Relaxed structures from a DFT study of an adlayer of atomic F on N/Ti-terminated TiN(100)

They can include metastable forms and reference structures, such as a clean host or a free molecule. Learned potentials proposed many of the starting structures, and made any amorphous part.

A slab (F19N48Ti48), relaxed in rev-vdW-DF2 with the first 48 atoms held:
115
Lattice="10.7848 0 0 -4.148 9.9552 0 0 0 22.5" pbc="T T F"
N 0.01 0 6
Ti 2.084 0.415 6
N 4.158 0.83 6
Ti 6.232 1.244 6
N 8.306 1.659 6
Ti -0.405 2.074 6
N 1.669 2.489 6
Ti 3.743 2.904 6
N 5.817 3.318 6
Ti 7.891 3.733 6
N -0.82 4.148 6
Ti 1.254 4.563 6
N 3.328 4.978 6
Ti 5.402 5.392 6
N 7.476 5.807 6
Ti -1.234 6.222 6
N 0.84 6.637 6
Ti 2.914 7.052 6
N 4.988 7.466 6
Ti 7.062 7.881 6
N -1.649 8.296 6
Ti 0.425 8.711 6
N 2.499 9.126 6
Ti 4.573 9.54 6
Ti 0.01 0 8.115
N 2.084 0.415 8.115
Ti 4.158 0.83 8.115
N 6.232 1.244 8.115
Ti 8.306 1.659 8.115
N -0.405 2.074 8.115
Ti 1.669 2.489 8.115
N 3.743 2.904 8.115
Ti 5.817 3.318 8.115
N 7.891 3.733 8.115
Ti -0.82 4.148 8.115
N 1.254 4.563 8.115
Ti 3.328 4.978 8.115
N 5.402 5.392 8.115
Ti 7.476 5.807 8.115
N -1.234 6.222 8.115
Ti 0.84 6.637 8.115
N 2.914 7.052 8.115
Ti 4.988 7.466 8.115
N 7.062 7.881 8.115
Ti -1.649 8.296 8.115
N 0.425 8.711 8.115
Ti 2.499 9.126 8.115
N 4.573 9.54 8.115
N 4.163 0.827 10.201
N 8.317 1.675 10.233
N 1.68 2.47 10.227
N 3.322 4.979 10.212
N 7.455 5.809 10.228
N 4.983 7.47 10.201
N -1.645 8.291 10.212
Ti 6.232 1.255 10.296
Ti -0.384 2.074 10.289
Ti 3.728 2.885 10.344
N 5.804 3.328 10.289
Ti 7.883 3.752 10.289
N -0.814 4.156 10.295
Ti 1.277 4.56 10.338
Ti -1.246 6.242 10.338
N 0.834 6.628 10.29
Ti 2.919 7.054 10.338
Ti 7.051 7.86 10.344
Ti 0.425 8.717 10.338
N 2.504 9.133 10.275
Ti 4.583 9.544 10.296
N -4.124 9.947 10.289
Ti 2.112 0.389 10.362
Ti 5.368 5.408 10.362
N 6.301 1.284 12.243
N -0.375 2.075 12.248
N 7.88 3.761 12.248
N 4.582 9.62 12.244
N 2.129 0.301 12.297
N 3.761 2.878 12.282
N 1.337 4.507 12.274
N 5.28 5.39 12.297
N -1.317 6.277 12.274
N 2.907 7.112 12.267
N 7.031 7.889 12.283
N 0.484 8.729 12.267
Ti 5.733 3.276 12.711
Ti 2.521 9.159 12.711
Ti 6.64 9.861 12.712
Ti 8.365 1.747 12.85
Ti -0.841 4.116 12.756
Ti 0.771 6.531 12.875
Ti 1.631 2.375 13.048
Ti 7.386 5.728 13.048
Ti 3.287 5.084 13.072
Ti -1.534 8.298 13.072
Ti 4.25 0.834 13.287
Ti 4.957 7.553 13.289
F 0.618 0.831 14.204
F 9.228 3.041 14.178
F 6.35 4.199 14.204
F -0.187 5.097 14.153
F 3.478 8.52 14.246
F 1.562 9.797 14.246
F 5.229 2.181 14.288
F 1.914 6.052 14.285
F -0.11 7.404 14.284
F 5.824 8.975 14.289
F 7.936 1.106 14.434
F 2.906 1.784 14.355
F 4.169 6.315 14.441
F 6.35 6.678 14.355
F -0.739 9.587 14.44
F 1 3.145 14.5
F 3.449 4.128 14.545
F 8.339 5.44 14.5
F -2.477 8.077 14.544

A slab (F19N48Ti48), relaxed in rev-vdW-DF2 with the first 48 atoms held:
115
Lattice="10.7848 0 0 -4.148 9.9552 0 0 0 22.5" pbc="T T F"
N 0.01 0 6
Ti 2.084 0.415 6
N 4.158 0.83 6
Ti 6.232 1.244 6
N 8.306 1.659 6
Ti -0.405 2.074 6
N 1.669 2.489 6
Ti 3.743 2.904 6
N 5.817 3.318 6
Ti 7.891 3.733 6
N -0.82 4.148 6
Ti 1.254 4.563 6
N 3.328 4.978 6
Ti 5.402 5.392 6
N 7.476 5.807 6
Ti -1.234 6.222 6
N 0.84 6.637 6
Ti 2.914 7.052 6
N 4.988 7.466 6
Ti 7.062 7.881 6
N -1.649 8.296 6
Ti 0.425 8.711 6
N 2.499 9.126 6
Ti 4.573 9.54 6
Ti 0.01 0 8.115
N 2.084 0.415 8.115
Ti 4.158 0.83 8.115
N 6.232 1.244 8.115
Ti 8.306 1.659 8.115
N -0.405 2.074 8.115
Ti 1.669 2.489 8.115
N 3.743 2.904 8.115
Ti 5.817 3.318 8.115
N 7.891 3.733 8.115
Ti -0.82 4.148 8.115
N 1.254 4.563 8.115
Ti 3.328 4.978 8.115
N 5.402 5.392 8.115
Ti 7.476 5.807 8.115
N -1.234 6.222 8.115
Ti 0.84 6.637 8.115
N 2.914 7.052 8.115
Ti 4.988 7.466 8.115
N 7.062 7.881 8.115
Ti -1.649 8.296 8.115
N 0.425 8.711 8.115
Ti 2.499 9.126 8.115
N 4.573 9.54 8.115
N 4.16 0.808 10.19
N 8.312 1.68 10.216
N 1.672 2.473 10.237
N 5.821 3.323 10.248
N 7.46 5.819 10.211
N 0.841 6.625 10.186
N 4.965 7.476 10.203
N -4.146 9.949 10.236
Ti 6.233 1.272 10.313
Ti -0.394 2.073 10.316
Ti 3.744 2.838 10.342
Ti 7.895 3.747 10.27
N -0.815 4.161 10.274
Ti 1.244 4.568 10.305
N 3.326 4.951 10.259
Ti 5.401 5.387 10.283
Ti -1.244 6.246 10.322
Ti 2.923 7.052 10.338
Ti 7.017 7.868 10.327
N -1.646 8.3 10.29
Ti 0.444 8.701 10.35
N 2.506 9.138 10.318
Ti 2.085 0.393 10.4
Ti 4.579 9.567 10.363
N 7.905 3.863 12.225
N 5.339 5.399 12.248
N -1.331 6.253 12.243
N 1.945 0.339 12.275
N 6.268 1.317 12.277
N -0.409 2.13 12.287
N 3.82 2.848 12.298
N 1.262 4.58 12.274
N 2.934 6.944 12.301
N 6.887 7.763 12.279
N 0.586 8.52 12.293
N 4.586 9.648 12.273
Ti 3.352 4.888 12.521
Ti -0.815 4.251 12.736
Ti 2.44 9.291 12.688
Ti 6.032 3.429 12.865
Ti 7.422 5.871 12.879
Ti -1.433 8.383 12.877
Ti 6.691 9.707 12.972
Ti 8.462 1.752 13.066
Ti 1.485 2.375 13.075
Ti 4.796 7.491 13.119
Ti 0.876 6.584 13.175
Ti 4.367 1.306 13.635
F 7.159 2.478 14.236
F 9.299 3.323 14.211
F 6.45 4.68 14.233
F -0.195 5.258 14.221
F 3.354 8.534 14.162
F -2.678 8.736 14.219
F -0.606 9.74 14.232
F 5.818 0.172 14.332
F 0.551 0.973 14.313
F 3.284 4.648 14.26
F -0.508 7.507 14.299
F 5.785 8.735 14.347
F 2.794 1.922 14.482
F 0.958 3.287 14.486
F 8.024 6.325 14.466
F 8.858 0.916 14.562
F 4.999 2.694 14.608
F 4.842 6.576 14.61
F 1.751 6.71 14.681

A slab (F20N48Ti48), relaxed in rev-vdW-DF2 with the first 48 atoms held:
116
Lattice="10.7848 0 0 -4.148 9.9552 0 0 0 22.5" pbc="T T F"
N 0.01 0 6
Ti 2.084 0.415 6
N 4.158 0.83 6
Ti 6.232 1.244 6
N 8.306 1.659 6
Ti -0.405 2.074 6
N 1.669 2.489 6
Ti 3.743 2.904 6
N 5.817 3.318 6
Ti 7.891 3.733 6
N -0.82 4.148 6
Ti 1.254 4.563 6
N 3.328 4.978 6
Ti 5.402 5.392 6
N 7.476 5.807 6
Ti -1.234 6.222 6
N 0.84 6.637 6
Ti 2.914 7.052 6
N 4.988 7.466 6
Ti 7.062 7.881 6
N -1.649 8.296 6
Ti 0.425 8.711 6
N 2.499 9.126 6
Ti 4.573 9.54 6
Ti 0.01 0 8.115
N 2.084 0.415 8.115
Ti 4.158 0.83 8.115
N 6.232 1.244 8.115
Ti 8.306 1.659 8.115
N -0.405 2.074 8.115
Ti 1.669 2.489 8.115
N 3.743 2.904 8.115
Ti 5.817 3.318 8.115
N 7.891 3.733 8.115
Ti -0.82 4.148 8.115
N 1.254 4.563 8.115
Ti 3.328 4.978 8.115
N 5.402 5.392 8.115
Ti 7.476 5.807 8.115
N -1.234 6.222 8.115
Ti 0.84 6.637 8.115
N 2.914 7.052 8.115
Ti 4.988 7.466 8.115
N 7.062 7.881 8.115
Ti -1.649 8.296 8.115
N 0.425 8.711 8.115
Ti 2.499 9.126 8.115
N 4.573 9.54 8.115
N -0.817 4.155 10.148
N 5.813 3.323 10.164
N 3.358 4.996 10.241
N 7.477 5.778 10.231
N 0.822 6.626 10.224
N 4.985 7.476 10.216
N 2.503 9.115 10.227
N -4.14 9.946 10.184
N 4.16 0.858 10.31
N 8.319 1.646 10.32
Ti -0.398 2.078 10.342
N 1.648 2.502 10.296
Ti 3.758 2.963 10.334
Ti 7.879 3.737 10.322
Ti 1.236 4.57 10.272
Ti -1.246 6.167 10.296
Ti 2.926 7.038 10.307
Ti 7.029 7.882 10.303
N -1.672 8.312 10.28
Ti 0.435 8.689 10.3
Ti 2.043 0.446 10.45
Ti 6.244 1.255 10.392
Ti 5.42 5.388 10.414
Ti 4.596 9.51 10.442
N -0.41 2.113 12.244
N 7.86 3.692 12.224
N 1.426 4.629 12.237
N -1.263 6.336 12.227
N 2.765 7.019 12.236
N 2.258 0.37 12.338
N 6.202 1.057 12.279
N 3.59 2.884 12.258
N 5.422 5.562 12.267
N 7.156 7.657 12.293
N 0.446 8.593 12.258
N 4.442 9.444 12.332
Ti -1.767 8.245 12.374
Ti 4.194 1.085 12.474
Ti 8.524 1.85 12.562
Ti 0.743 6.556 12.58
Ti 1.436 2.793 12.675
Ti 2.445 9.08 12.652
Ti 3.529 5.182 12.832
Ti 7.627 5.456 12.805
Ti 5.282 7.677 12.973
F 4.199 6.553 14.168
F -1.789 4.924 14.26
F 0.734 6.512 14.342
F 4.11 0.558 14.362
F 2.22 2.13 14.449
F 8.591 2.215 14.409
F 0.298 3.462 14.387
F 3.057 4.478 14.407
F -1.754 8.433 14.387
F 2.474 9.027 14.414
F 5.488 3.154 14.501
F 6.718 5.434 14.532
F 5.847 8.266 14.529
F 0.46 0.4 14.778
Ti 2.204 0.304 14.9
Ti -1.069 3.715 15.603
Ti 6.026 4.034 15.944
F 7.877 3.971 16.392
F 2.51 0.246 16.61
F -0.777 2.317 16.627
F -0.379 4.962 16.602
F 5.044 5.312 16.606
F 5.667 2.772 17.109
